Relaxed surfaces of La3AgO (Cmcm)

Miller indices refer to the conventional cell with roughly a = 3.9 Å, b = 13.1 Å, c = 10.1 Å. A slab's termination, or an adsorbate's site, needn't be the most stable one. Unless it was free, the lattice is the bulk crystal's, which may come from another functional.

A (010) slab (4 Ag, 12 La and 4 O atoms), relaxed in r2SCAN+rVV10:
20
Lattice="3.8593 0 0 0 10.0861 0 0 0 28.6228" pbc="T T F"
O 0 5.45 8.342
La 0 7.665 8.814
La 1.93 4.433 9.022
La 1.93 0.669 9.905
Ag 0 2.678 11.091
Ag 1.93 7.433 11.15
La 0 5.369 12.632
La 0 9.466 12.667
La 1.93 2.322 13.664
O 1.93 4.911 14.147
O 1.93 9.954 14.475
La 1.93 7.365 14.959
La 0 0.326 15.991
La 0 4.423 15.956
Ag 1.93 2.39 17.472
Ag 0 7.721 17.532
La 1.93 5.712 18.718
La 1.93 9.476 19.6
La 0 2.622 19.809
O 0 0.407 20.281

A (130) slab (8 Ag, 24 La and 8 O atoms), relaxed in r2SCAN+rVV10:
40
Lattice="8.6977 0 0 0 10.0861 0 0 0 25.7729" pbc="T T F"
La 8.428 5.502 8.155
Ag 2.222 7.565 8.203
La 5.496 7.565 8.247
La 8.428 9.627 8.155
O 6.157 5.139 8.619
O 6.157 9.99 8.619
La 3.707 0.506 9.034
La 3.707 4.537 9.034
La 6.533 2.522 9.092
Ag 1.054 2.522 9.26
Ag 8.666 7.565 10.444
La 3.184 7.565 11.042
La 6.133 5.607 11.221
La 6.133 9.522 11.221
O 3.571 0.034 11.485
O 3.571 5.009 11.485
La 1.07 0.48 11.731
La 1.07 4.564 11.731
La 4.191 2.522 11.984
Ag 7.412 2.522 12.06
Ag 5.838 7.565 13.713
La 0.361 7.565 13.789
La 3.482 5.523 14.042
La 3.482 9.607 14.042
O 0.981 5.077 14.288
O 0.981 10.052 14.288
La 7.117 0.564 14.552
La 7.117 4.479 14.552
La 1.368 2.522 14.731
Ag 4.584 2.522 15.328
Ag 3.498 7.565 16.513
La 0.846 5.549 16.739
La 6.716 7.565 16.68
La 0.846 9.58 16.739
O 7.093 0.096 17.154
O 7.093 4.947 17.154
La 7.754 2.522 17.526
La 4.822 0.459 17.618
Ag 2.33 2.522 17.57
La 4.822 4.584 17.618

A (001) slab (8 Ag, 24 La and 8 O atoms), relaxed in r2SCAN+rVV10:
40
Lattice="3.8593 0 0 0 12.9828 0 0 0 35.8122" pbc="T T F"
O 0 12.252 8.22
La 1.93 11.089 8.285
La 0 4.629 8.689
La 0 0.622 10.201
La 1.93 7.222 10.383
Ag 1.93 3.219 10.519
Ag 0 9.678 10.512
La 1.93 11.398 12.293
La 0 4.98 12.407
O 0 0.088 12.779
O 1.93 6.544 12.945
La 1.93 1.641 13.316
La 0 8.172 13.506
La 0 12.293 15.301
Ag 0 3.205 15.358
La 1.93 5.772 15.441
Ag 1.93 9.725 15.484
La 1.93 1.63 17.318
La 0 8.086 17.435
O 0 0.004 17.843
O 1.93 6.487 17.969
La 1.93 11.388 18.378
La 0 4.862 18.494
Ag 0 9.749 20.328
La 0 0.72 20.371
Ag 1.93 3.286 20.454
La 1.93 7.181 20.512
La 1.93 11.302 22.306
La 0 4.85 22.496
O 0 12.93 22.868
O 1.93 6.404 23.033
La 1.93 1.511 23.405
La 0 8.076 23.519
Ag 0 3.273 25.293
Ag 1.93 9.796 25.301
La 0 12.252 25.43
La 1.93 5.869 25.611
La 1.93 1.863 27.123
La 0 8.385 27.528
O 1.93 7.222 27.592

A (021) slab (12 Ag, 36 La and 12 O atoms), relaxed in r2SCAN+rVV10:
60
Lattice="3.8593 0 0 0 23.989 0 0 0 32.0158" pbc="T T F"
O 0 19.272 8.155
La 0 16.999 8.548
La 1.93 4.924 8.591
La 1.93 20.108 9.056
Ag 0 11.448 9.345
Ag 1.93 23.435 9.334
La 0 2.113 9.541
La 0 8.171 9.547
La 1.93 14.073 9.586
O 0 15.418 10.531
O 1.93 3.472 10.594
La 0 4.85 11.619
La 1.93 16.899 11.568
La 1.93 10.85 11.706
Ag 0 19.463 11.713
La 0 22.844 11.685
Ag 1.93 7.409 11.835
La 1.93 1.767 12.575
La 0 13.778 12.588
O 1.93 23.211 13.279
O 0 11.276 13.352
La 1.93 20.695 14.01
La 0 8.775 14.078
Ag 0 3.223 14.638
Ag 1.93 15.21 14.658
La 1.93 5.746 14.886
La 0 17.707 14.927
La 1.93 11.696 15.016
La 0 23.637 14.982
O 0 7.026 16.008
O 1.93 19.021 16.008
La 1.93 2.356 17
La 0 14.405 17.034
La 1.93 8.307 17.13
La 0 20.335 17.089
Ag 0 10.829 17.377
Ag 1.93 22.832 17.358
La 0 5.278 17.938
La 1.93 17.346 18.006
O 0 2.776 18.663
O 1.93 14.83 18.737
La 0 0.275 19.428
La 1.93 12.285 19.441
Ag 1.93 6.643 20.181
La 1.93 3.203 20.309
La 0 15.198 20.331
Ag 0 18.579 20.303
La 0 9.202 20.397
La 1.93 21.142 20.448
O 1.93 10.58 21.421
O 0 22.624 21.485
La 1.93 23.968 22.43
La 0 5.882 22.469
La 0 11.939 22.474
Ag 0 2.605 22.671
Ag 1.93 14.607 22.682
La 1.93 17.933 22.96
La 1.93 9.129 23.425
La 0 21.042 23.467
O 0 18.769 23.86
